Relaxed structures from a DFT study of AlCl3 adsorbed on Al-terminated Al3Ta(110)

They can include metastable forms and reference structures, such as a clean host or a free molecule. Learned potentials proposed many of the starting structures, and made any amorphous part.

A slab (Al67Cl3Ta18), relaxed in rev-vdW-DF2 with the first 48 atoms held:
88
Lattice="10.8783 0 0 -2.7196 12.8247 0 0 0 25" pbc="T T F"
Al 1.36 2.138 6
Al 4.079 2.138 6
Al 6.799 2.138 6
Al 9.518 2.138 6
Al -1.36 6.412 6
Al 1.36 6.412 6
Al 4.079 6.412 6
Al 6.799 6.412 6
Al -1.36 10.687 6
Al 1.36 10.687 6
Al 4.079 10.687 6
Al 6.799 10.687 6
Al 0 0 7.36
Ta 2.72 0 7.36
Al 5.439 0 7.36
Ta 8.159 0 7.36
Ta 0 4.275 7.36
Al 2.72 4.275 7.36
Ta 5.439 4.275 7.36
Al 8.159 4.275 7.36
Al 0 8.55 7.36
Ta 2.72 8.55 7.36
Al 5.439 8.55 7.36
Ta 8.159 8.55 7.36
Al 1.36 2.138 8.72
Al 4.079 2.138 8.72
Al 6.799 2.138 8.72
Al 9.518 2.138 8.72
Al -1.36 6.412 8.72
Al 1.36 6.412 8.72
Al 4.079 6.412 8.72
Al 6.799 6.412 8.72
Al -1.36 10.687 8.72
Al 1.36 10.687 8.72
Al 4.079 10.687 8.72
Al 6.799 10.687 8.72
Ta 0 0 10.079
Al 2.72 0 10.079
Ta 5.439 0 10.079
Al 8.159 0 10.079
Al 0 4.275 10.079
Ta 2.72 4.275 10.079
Al 5.439 4.275 10.079
Ta 8.159 4.275 10.079
Ta 0 8.55 10.079
Al 2.72 8.55 10.079
Ta 5.439 8.55 10.079
Al 8.159 8.55 10.079
Al 1.363 2.141 11.41
Al 4.084 2.14 11.403
Al 6.798 2.135 11.43
Al 9.517 2.135 11.386
Al -1.36 6.411 11.413
Al 1.358 6.414 11.412
Al 4.078 6.415 11.416
Al 6.798 6.408 11.419
Al -1.358 10.684 11.412
Al 1.363 10.684 11.403
Al 4.079 10.689 11.431
Al 6.798 10.689 11.384
Ta 2.729 0.001 12.778
Ta 8.173 -0.001 12.842
Ta -0.001 4.276 12.788
Ta 5.432 4.264 12.787
Ta 8.157 8.549 12.789
Ta 2.711 8.559 12.785
Al 0.03 0 12.963
Al 5.445 -0.001 13.007
Al 2.714 4.286 13.001
Al 8.151 4.266 13.025
Al -0.007 8.541 12.999
Al 5.432 8.554 13.027
Al 4.052 2.15 14.024
Al 9.568 2.151 13.989
Al 1.334 10.673 14.025
Al 6.847 10.674 13.986
Al 1.373 2.136 14.051
Al 6.761 2.175 14.147
Al 1.364 6.422 14.051
Al 4.08 6.412 14.057
Al 6.791 6.404 14.061
Al 9.515 6.409 14.054
Al 4.04 10.645 14.149
Al -1.347 10.689 14.053
Al 5.442 12.823 15.579
Cl 6.903 1.746 16.491
Cl 4.205 11.063 16.493
Cl 9.911 0.015 16.858

A slab (Al67Cl3Ta18), relaxed in rev-vdW-DF2 with the first 48 atoms held:
88
Lattice="10.8783 0 0 -2.7196 12.8247 0 0 0 25" pbc="T T F"
Al 1.36 2.138 6
Al 4.079 2.138 6
Al 6.799 2.138 6
Al 9.518 2.138 6
Al -1.36 6.412 6
Al 1.36 6.412 6
Al 4.079 6.412 6
Al 6.799 6.412 6
Al -1.36 10.687 6
Al 1.36 10.687 6
Al 4.079 10.687 6
Al 6.799 10.687 6
Al 0 0 7.36
Ta 2.72 0 7.36
Al 5.439 0 7.36
Ta 8.159 0 7.36
Ta 0 4.275 7.36
Al 2.72 4.275 7.36
Ta 5.439 4.275 7.36
Al 8.159 4.275 7.36
Al 0 8.55 7.36
Ta 2.72 8.55 7.36
Al 5.439 8.55 7.36
Ta 8.159 8.55 7.36
Al 1.36 2.138 8.72
Al 4.079 2.138 8.72
Al 6.799 2.138 8.72
Al 9.518 2.138 8.72
Al -1.36 6.412 8.72
Al 1.36 6.412 8.72
Al 4.079 6.412 8.72
Al 6.799 6.412 8.72
Al -1.36 10.687 8.72
Al 1.36 10.687 8.72
Al 4.079 10.687 8.72
Al 6.799 10.687 8.72
Ta 0 0 10.079
Al 2.72 0 10.079
Ta 5.439 0 10.079
Al 8.159 0 10.079
Al 0 4.275 10.079
Ta 2.72 4.275 10.079
Al 5.439 4.275 10.079
Ta 8.159 4.275 10.079
Ta 0 8.55 10.079
Al 2.72 8.55 10.079
Ta 5.439 8.55 10.079
Al 8.159 8.55 10.079
Al 1.362 2.135 11.416
Al 4.081 2.135 11.412
Al 6.8 2.138 11.413
Al 9.519 2.141 11.42
Al -1.359 6.415 11.43
Al 1.355 6.409 11.403
Al 4.077 6.408 11.41
Al 6.801 6.414 11.385
Al -1.36 10.686 11.43
Al 1.357 10.691 11.402
Al 4.078 10.69 11.412
Al 6.8 10.685 11.384
Ta 8.16 0 12.789
Ta 0.007 4.285 12.787
Ta 5.44 4.274 12.787
Ta 2.71 8.549 12.778
Ta 8.144 8.55 12.842
Ta 0.008 12.816 12.785
Al 5.446 0.008 12.999
Al 2.725 4.263 13.001
Al 8.166 4.283 13.024
Al 5.409 8.549 12.963
Al -0.006 8.55 13.007
Al -2.713 12.82 13.028
Al 1.386 6.399 14.024
Al 6.748 6.398 13.988
Al 1.385 10.702 14.025
Al 6.751 10.699 13.987
Al 1.359 2.138 14.057
Al 4.074 2.127 14.051
Al 6.802 2.141 14.054
Al 9.525 2.145 14.061
Al -1.324 6.373 14.147
Al 4.065 6.415 14.051
Al -1.322 10.728 14.148
Al 4.065 10.684 14.053
Al 8.156 8.55 15.578
Cl 9.406 6.795 16.491
Cl -1.478 10.304 16.493
Cl 6.405 8.539 16.854

A slab (Al67Cl3Ta18), relaxed in rev-vdW-DF2 with the first 48 atoms held:
88
Lattice="10.8783 0 0 -2.7196 12.8247 0 0 0 25" pbc="T T F"
Al 1.36 2.138 6
Al 4.079 2.138 6
Al 6.799 2.138 6
Al 9.518 2.138 6
Al -1.36 6.412 6
Al 1.36 6.412 6
Al 4.079 6.412 6
Al 6.799 6.412 6
Al -1.36 10.687 6
Al 1.36 10.687 6
Al 4.079 10.687 6
Al 6.799 10.687 6
Al 0 0 7.36
Ta 2.72 0 7.36
Al 5.439 0 7.36
Ta 8.159 0 7.36
Ta 0 4.275 7.36
Al 2.72 4.275 7.36
Ta 5.439 4.275 7.36
Al 8.159 4.275 7.36
Al 0 8.55 7.36
Ta 2.72 8.55 7.36
Al 5.439 8.55 7.36
Ta 8.159 8.55 7.36
Al 1.36 2.138 8.72
Al 4.079 2.138 8.72
Al 6.799 2.138 8.72
Al 9.518 2.138 8.72
Al -1.36 6.412 8.72
Al 1.36 6.412 8.72
Al 4.079 6.412 8.72
Al 6.799 6.412 8.72
Al -1.36 10.687 8.72
Al 1.36 10.687 8.72
Al 4.079 10.687 8.72
Al 6.799 10.687 8.72
Ta 0 0 10.079
Al 2.72 0 10.079
Ta 5.439 0 10.079
Al 8.159 0 10.079
Al 0 4.275 10.079
Ta 2.72 4.275 10.079
Al 5.439 4.275 10.079
Ta 8.159 4.275 10.079
Ta 0 8.55 10.079
Al 2.72 8.55 10.079
Ta 5.439 8.55 10.079
Al 8.159 8.55 10.079
Al 1.357 2.133 11.41
Al 4.081 2.139 11.385
Al 6.799 2.14 11.43
Al 9.514 2.134 11.403
Al 1.358 6.415 11.412
Al 4.08 6.41 11.385
Al 6.799 6.411 11.431
Al 9.515 6.416 11.402
Al -1.358 10.685 11.412
Al 1.36 10.688 11.413
Al 4.08 10.691 11.42
Al 6.801 10.685 11.416
Ta 8.166 0.01 12.787
Ta -0.009 4.274 12.778
Ta 5.425 4.275 12.842
Ta 2.721 8.55 12.789
Ta 8.167 8.54 12.785
Ta 0.002 12.823 12.787
Al 5.447 0.008 13.025
Al 2.69 4.274 12.964
Al 8.154 4.275 13.007
Al 5.446 8.545 13.028
Al 0.007 8.558 12.999
Al -2.713 12.813 13.001
Al 4.03 2.123 13.988
Al 9.547 2.124 14.025
Al -1.333 6.427 14.024
Al 4.032 6.424 13.987
Al 1.347 2.139 14.052
Al 6.837 2.098 14.148
Al 1.347 6.41 14.053
Al 6.838 6.453 14.149
Al -1.364 10.676 14.051
Al 1.364 10.69 14.054
Al 4.087 10.695 14.061
Al 6.799 10.687 14.057
Al 5.44 4.273 15.579
Cl 6.686 2.518 16.492
Cl 6.689 6.024 16.493
Cl 3.69 4.271 16.857

A slab (Al67Cl3Ta18), relaxed in rev-vdW-DF2 with the first 48 atoms held:
88
Lattice="10.8783 0 0 -2.7196 12.8247 0 0 0 25" pbc="T T F"
Al 1.36 2.138 6
Al 4.079 2.138 6
Al 6.799 2.138 6
Al 9.518 2.138 6
Al -1.36 6.412 6
Al 1.36 6.412 6
Al 4.079 6.412 6
Al 6.799 6.412 6
Al -1.36 10.687 6
Al 1.36 10.687 6
Al 4.079 10.687 6
Al 6.799 10.687 6
Al 0 0 7.36
Ta 2.72 0 7.36
Al 5.439 0 7.36
Ta 8.159 0 7.36
Ta 0 4.275 7.36
Al 2.72 4.275 7.36
Ta 5.439 4.275 7.36
Al 8.159 4.275 7.36
Al 0 8.55 7.36
Ta 2.72 8.55 7.36
Al 5.439 8.55 7.36
Ta 8.159 8.55 7.36
Al 1.36 2.138 8.72
Al 4.079 2.138 8.72
Al 6.799 2.138 8.72
Al 9.518 2.138 8.72
Al -1.36 6.412 8.72
Al 1.36 6.412 8.72
Al 4.079 6.412 8.72
Al 6.799 6.412 8.72
Al -1.36 10.687 8.72
Al 1.36 10.687 8.72
Al 4.079 10.687 8.72
Al 6.799 10.687 8.72
Ta 0 0 10.079
Al 2.72 0 10.079
Ta 5.439 0 10.079
Al 8.159 0 10.079
Al 0 4.275 10.079
Ta 2.72 4.275 10.079
Al 5.439 4.275 10.079
Ta 8.159 4.275 10.079
Ta 0 8.55 10.079
Al 2.72 8.55 10.079
Ta 5.439 8.55 10.079
Al 8.159 8.55 10.079
Al 1.363 2.141 11.41
Al 4.084 2.141 11.403
Al 6.798 2.135 11.43
Al 9.517 2.135 11.385
Al -1.36 6.412 11.413
Al 1.358 6.415 11.412
Al 4.078 6.415 11.416
Al 6.798 6.408 11.419
Al -1.358 10.684 11.412
Al 1.363 10.684 11.402
Al 4.079 10.689 11.431
Al 6.798 10.689 11.385
Ta 2.729 0.001 12.778
Ta 8.173 0 12.842
Ta -0.002 4.276 12.787
Ta 5.432 4.264 12.787
Ta 8.157 8.549 12.789
Ta 2.711 8.559 12.785
Al 0.03 0 12.964
Al 5.444 -0.001 13.008
Al 2.714 4.286 13.001
Al 8.151 4.266 13.024
Al -0.007 8.541 12.999
Al 5.432 8.555 13.028
Al 4.051 2.15 14.024
Al 9.568 2.151 13.988
Al 1.334 10.673 14.025
Al 6.846 10.675 13.987
Al 1.373 2.136 14.052
Al 6.761 2.176 14.148
Al 1.364 6.423 14.051
Al 4.08 6.412 14.057
Al 6.791 6.404 14.061
Al 9.515 6.409 14.054
Al 4.04 10.646 14.149
Al -1.347 10.689 14.053
Al 8.16 -0.001 15.579
Cl 6.911 1.753 16.492
Cl 4.194 11.07 16.493
Cl 9.909 0.001 16.859
